Relaxed structures: amorphous Be0.9In0.1O1.05 on 4H-SiC

The learned potential PET-MAD made the insulator by melting and quenching. DFT then relaxed each cell, the stacks only partly.

A periodic stack with two interfaces, and hydrogen caps where the channel is cut (Be59C120H24In6O80Si120), relaxed in r2SCAN:
409
Lattice="9.2284 5.328 0 -9.2284 5.328 0 0 0 45.0603" pbc="T T T"
Si -1.595 2.71 0.008
Si -3.044 5.362 -0.002
Si 3.032 5.353 0.036
Si -1.59 8.021 0.026
Si -0.026 5.317 0.065
Si 1.572 7.983 0.056
C -0.013 1.774 0.497
C -4.617 4.435 0.493
C 4.619 4.448 0.509
C 3.05 1.768 0.569
C -0.019 7.116 0.581
C -3.08 1.783 0.661
C 1.523 4.438 0.671
C 7.682 4.447 0.664
C -1.55 4.454 0.688
C -3.098 7.111 0.669
C 3.085 7.099 0.69
C 1.535 9.758 0.67
Si -3.078 1.776 2.522
Si -0.001 1.774 2.47
Si 3.069 1.771 2.483
Si -7.689 4.44 2.523
Si -4.616 4.438 2.462
Si -1.542 4.441 2.539
Si 1.536 4.437 2.531
Si 4.618 4.442 2.474
Si 7.689 4.442 2.525
Si -3.08 7.104 2.528
Si -0.005 7.108 2.504
Si 3.081 7.104 2.538
C -1.538 0.888 3.142
C 1.538 0.888 3.142
C -6.152 3.552 3.142
C -3.076 3.552 3.142
C 0 3.552 3.142
C 3.076 3.552 3.142
C 6.152 3.552 3.142
C -4.614 6.216 3.142
C -1.538 6.216 3.142
C 1.538 6.216 3.142
C 4.614 6.216 3.142
C 0 8.88 3.142
Si -1.538 0.888 5.036
Si 1.538 0.888 5.036
Si -6.152 3.552 5.036
Si -3.076 3.552 5.036
Si 0 3.552 5.036
Si 3.076 3.552 5.036
Si 6.152 3.552 5.036
Si -4.614 6.216 5.036
Si -1.538 6.216 5.036
Si 1.538 6.216 5.036
Si 4.614 6.216 5.036
Si 0 8.88 5.036
C -3.076 1.776 5.666
C 0 1.776 5.666
C 3.076 1.776 5.666
C -7.69 4.44 5.666
C -4.614 4.44 5.666
C -1.538 4.44 5.666
C 1.538 4.44 5.666
C 4.614 4.44 5.666
C 7.69 4.44 5.666
C -3.076 7.104 5.666
C 0 7.104 5.666
C 3.076 7.104 5.666
Si -3.076 1.776 7.554
Si 0 1.776 7.554
Si 3.076 1.776 7.554
Si -7.69 4.44 7.554
Si -4.614 4.44 7.554
Si -1.538 4.44 7.554
Si 1.538 4.44 7.554
Si 4.614 4.44 7.554
Si 7.69 4.44 7.554
Si -3.076 7.104 7.554
Si 0 7.104 7.554
Si 3.076 7.104 7.554
C 0 0 8.178
C -4.614 2.664 8.178
C -1.538 2.664 8.178
C 1.538 2.664 8.178
C 4.614 2.664 8.178
C -6.152 5.328 8.178
C -3.076 5.328 8.178
C 0 5.328 8.178
C 3.076 5.328 8.178
C 6.152 5.328 8.178
C -1.538 7.992 8.178
C 1.538 7.992 8.178
Si 0 0 10.071
Si -4.614 2.664 10.071
Si -1.538 2.664 10.071
Si 1.538 2.664 10.071
Si 4.614 2.664 10.071
Si -6.152 5.328 10.071
Si -3.076 5.328 10.071
Si 0 5.328 10.071
Si 3.076 5.328 10.071
Si 6.152 5.328 10.071
Si -1.538 7.992 10.071
Si 1.538 7.992 10.071
C -3.076 1.776 10.702
C 0 1.776 10.702
C 3.076 1.776 10.702
C -7.69 4.44 10.702
C -4.614 4.44 10.702
C -1.538 4.44 10.702
C 1.538 4.44 10.702
C 4.614 4.44 10.702
C 7.69 4.44 10.702
C -3.076 7.104 10.702
C 0 7.104 10.702
C 3.076 7.104 10.702
H -3.076 1.776 11.772
H 0 1.776 11.772
H 3.076 1.776 11.772
H -7.69 4.44 11.772
H -4.614 4.44 11.772
H -1.538 4.44 11.772
H 1.538 4.44 11.772
H 4.614 4.44 11.772
H 7.69 4.44 11.772
H -3.076 7.104 11.772
H 0 7.104 11.772
H 3.076 7.104 11.772
H -3.076 1.776 15.632
H 0 1.776 15.632
H 3.076 1.776 15.632
H -7.69 4.44 15.632
H -4.614 4.44 15.632
H -1.538 4.44 15.632
H 1.538 4.44 15.632
H 4.614 4.44 15.632
H 7.69 4.44 15.632
H -3.076 7.104 15.632
H 0 7.104 15.632
H 3.076 7.104 15.632
C -3.076 1.776 16.702
C 0 1.776 16.702
C 3.076 1.776 16.702
C -7.69 4.44 16.702
C -4.614 4.44 16.702
C -1.538 4.44 16.702
C 1.538 4.44 16.702
C 4.614 4.44 16.702
C 7.69 4.44 16.702
C -3.076 7.104 16.702
C 0 7.104 16.702
C 3.076 7.104 16.702
Si 0 0 17.333
Si -4.614 2.664 17.333
Si -1.538 2.664 17.333
Si 1.538 2.664 17.333
Si 4.614 2.664 17.333
Si -6.152 5.328 17.333
Si -3.076 5.328 17.333
Si 0 5.328 17.333
Si 3.076 5.328 17.333
Si 6.152 5.328 17.333
Si -1.538 7.992 17.333
Si 1.538 7.992 17.333
C 0 0 19.227
C -4.614 2.664 19.227
C -1.538 2.664 19.227
C 1.538 2.664 19.227
C 4.614 2.664 19.227
C -6.152 5.328 19.227
C -3.076 5.328 19.227
C 0 5.328 19.227
C 3.076 5.328 19.227
C 6.152 5.328 19.227
C -1.538 7.992 19.227
C 1.538 7.992 19.227
Si -3.076 1.776 19.85
Si 0 1.776 19.85
Si 3.076 1.776 19.85
Si -7.69 4.44 19.85
Si -4.614 4.44 19.85
Si -1.538 4.44 19.85
Si 1.538 4.44 19.85
Si 4.614 4.44 19.85
Si 7.69 4.44 19.85
Si -3.076 7.104 19.85
Si 0 7.104 19.85
Si 3.076 7.104 19.85
C -3.076 1.776 21.738
C 0 1.776 21.738
C 3.076 1.776 21.738
C -7.69 4.44 21.738
C -4.614 4.44 21.738
C -1.538 4.44 21.738
C 1.538 4.44 21.738
C 4.614 4.44 21.738
C 7.69 4.44 21.738
C -3.076 7.104 21.738
C 0 7.104 21.738
C 3.076 7.104 21.738
Si -1.538 0.888 22.369
Si 1.538 0.888 22.369
Si -6.152 3.552 22.369
Si -3.076 3.552 22.369
Si 0 3.552 22.369
Si 3.076 3.552 22.369
Si 6.152 3.552 22.369
Si -4.614 6.216 22.369
Si -1.538 6.216 22.369
Si 1.538 6.216 22.369
Si 4.614 6.216 22.369
Si 0 8.88 22.369
C -1.538 0.888 24.262
C 1.538 0.888 24.262
C -6.152 3.552 24.262
C -3.076 3.552 24.262
C 0 3.552 24.262
C 3.076 3.552 24.262
C 6.152 3.552 24.262
C -4.614 6.216 24.262
C -1.538 6.216 24.262
C 1.538 6.216 24.262
C 4.614 6.216 24.262
C 0 8.88 24.262
Si -0.002 1.774 24.849
Si -7.689 4.447 24.894
Si -4.615 4.437 24.904
Si 1.536 4.434 24.893
Si 4.622 4.432 24.895
Si 7.69 4.442 24.865
Si -1.518 4.452 24.901
Si -6.156 7.099 24.907
Si -3.073 7.092 24.901
Si -0.009 7.115 24.903
Si 3.075 7.102 24.915
Si 6.151 7.097 24.866
C -0.012 1.766 26.697
C 7.69 4.449 26.729
C 6.156 7.089 26.731
C -4.611 4.423 26.809
C 1.551 4.418 26.783
C 4.646 4.406 26.795
C -7.688 4.47 26.795
C -1.466 4.467 26.804
C -6.171 7.087 26.828
C -3.072 7.061 26.806
C -0.02 7.157 26.81
C 3.07 7.088 26.857
Si -1.525 2.663 27.292
Si -0.03 0.024 27.356
Si 1.48 2.634 27.381
Si -3.038 5.266 27.428
Si 3.097 5.259 27.406
Si 6.178 5.323 27.39
Si -4.617 7.936 27.419
Si -1.594 8.042 27.402
Si 1.523 8.042 27.418
Si 4.65 7.962 27.408
Si -6.147 5.309 27.465
Si 0.11 5.403 27.475
O -1.556 2.596 28.933
O -0.274 0.166 28.996
O 1.174 2.476 28.991
O -4.309 2.567 29.05
O -2.972 4.92 29.035
O 3.179 5.054 29.027
O 0.548 5.756 29.036
O -1.829 8.345 29.039
O -6.171 5.22 29.148
O 6.277 5.258 29.068
O -4.561 7.718 29.055
O 1.429 8.255 29.072
Be -0.308 1.815 29.587
Be -2.868 3.278 29.553
Be 7.765 4.605 29.679
Be 0.427 7.139 29.815
Be -3.252 8.196 29.833
Be -6.967 4.027 29.926
Be 1.98 5.372 30.122
Be -5.412 6.479 30.143
In 4.69 6.095 30.25
Be 1.923 2.892 30.3
Be -3.279 5.031 30.577
O 2.766 1.868 31.042
O 1.512 4.18 30.961
O -4.146 6.138 31.03
O 2.771 6.505 30.959
O -0.439 1.816 31.135
O -2.94 3.622 31.085
O -0.273 7.277 31.07
O -3.413 8.661 31.3
O -1.122 9.915 31.307
O 2.301 9.101 31.431
Be -0.106 0.465 31.736
Be 2.929 7.737 31.832
Be -0.397 8.511 31.809
O 5.783 5.968 32.047
Be -3.894 7.322 31.965
Be 6.571 4.513 32.111
Be 0.961 3.912 32.336
Be 2.06 1.714 32.427
In -1.787 2.687 32.488
O -8.088 5.809 32.611
Be -7.537 4.378 32.771
O -0.43 4.225 32.908
O 3.987 7.727 32.962
Be 4.864 6.514 33.246
O 0.167 8.762 33.226
O 1.91 3.042 33.266
O -3.903 7.132 33.458
O 6.794 4.129 33.762
Be -5.399 3.603 33.942
Be -0.572 5.337 33.934
O -6.861 4.001 34.206
Be -3.457 5.805 34.166
Be -3.629 8.438 34.203
Be -0.991 9.117 34.205
O -1.619 1.597 34.276
O -1.906 5.826 34.442
O -4.236 4.458 34.481
O 5.06 5.938 34.632
Be 0.978 8.928 34.615
Be 6.617 5.679 34.805
O 0.639 5.609 34.871
In 1.891 3.954 35.082
O 4.682 3.431 35.37
O -0.22 9.2 35.526
Be -1.089 2.28 35.584
Be 4.449 4.946 35.623
Be -2.071 6.283 35.894
Be -4.22 4.744 36.002
O 0.501 2.621 36.095
O -3.562 6.164 36.205
O 6.913 5.229 36.319
Be 0.24 5.874 36.344
O 3.127 5.033 36.405
Be 1.141 1.283 36.728
O -2.072 2.553 36.722
O -0.945 6.687 36.802
Be -0.917 9.855 36.793
O -6.575 6.372 36.918
In -4.808 7.544 37.084
O -4.899 4.217 37.25
Be 6.864 6.426 37.243
O 0.057 0.441 37.405
O 0.838 4.901 37.377
Be 0.282 3.506 37.509
Be -6.271 4.888 37.493
Be 2.321 5.179 37.726
Be -1.215 7.423 38.138
O -0.827 8.966 38.249
Be -1.889 2.869 38.296
O -7.207 4.326 38.54
Be 0.489 9.963 38.521
O 4.728 3.443 38.606
Be -4.127 4.388 38.611
O -0.308 2.841 38.69
O 7.076 6.52 38.792
Be -0.48 1.292 38.859
O -2.382 6.985 39.033
O -2.826 3.782 39.096
O 2.82 5.306 39.128
Be 4.198 4.704 39.324
O -4.68 5.511 39.555
O 0.338 0.402 39.866
In -2.648 8.906 39.861
Be -3.437 6.376 39.988
Be 6.196 6.438 40.147
O 5.307 5.208 40.237
In -6.665 5.452 40.291
O 0.555 6.552 40.415
Be 2.095 5.78 40.465
Be -2.32 3.535 40.579
Be -0.015 5.204 40.922
Be 1.455 7.682 41.036
Be -0.007 10.035 40.953
O 2.903 1.985 41.233
O -2.815 2.189 41.199
O -1.388 4.56 41.271
O 2.786 6.963 41.287
O -3.543 7.206 41.312
O 1.345 9.288 41.324
O -1.393 9.634 41.303
O 1.413 4.417 41.354
Be 1.889 2.97 41.826
Be -4.962 7.4 41.964
Be -3.014 1.901 42.743
Be -1.537 4.522 42.848
Be 3.109 7.01 42.795
Be -2.962 7.126 42.848
Be 1.537 9.541 42.939
Be -1.555 9.737 42.853
Be 1.416 4.688 42.959
O 1.606 3.033 43.37
O -6.511 5.212 43.358
O -2.717 5.584 43.435
O 6.565 5.572 43.407
O 4.618 7.54 43.406
O -4.505 7.707 43.415
O 0.008 10.191 43.437
O -1.906 2.971 43.466
O -0.056 5.113 43.48
O 2.716 5.514 43.481
O 1.823 8.039 43.495
O -1.861 8.18 43.452
Si 1.541 2.7 44.999
Si -6.208 5.309 44.956
Si 6.206 5.376 45.023
Si 4.612 7.93 45.025
Si -4.628 7.957 45.039
Si 0.001 10.592 45.053
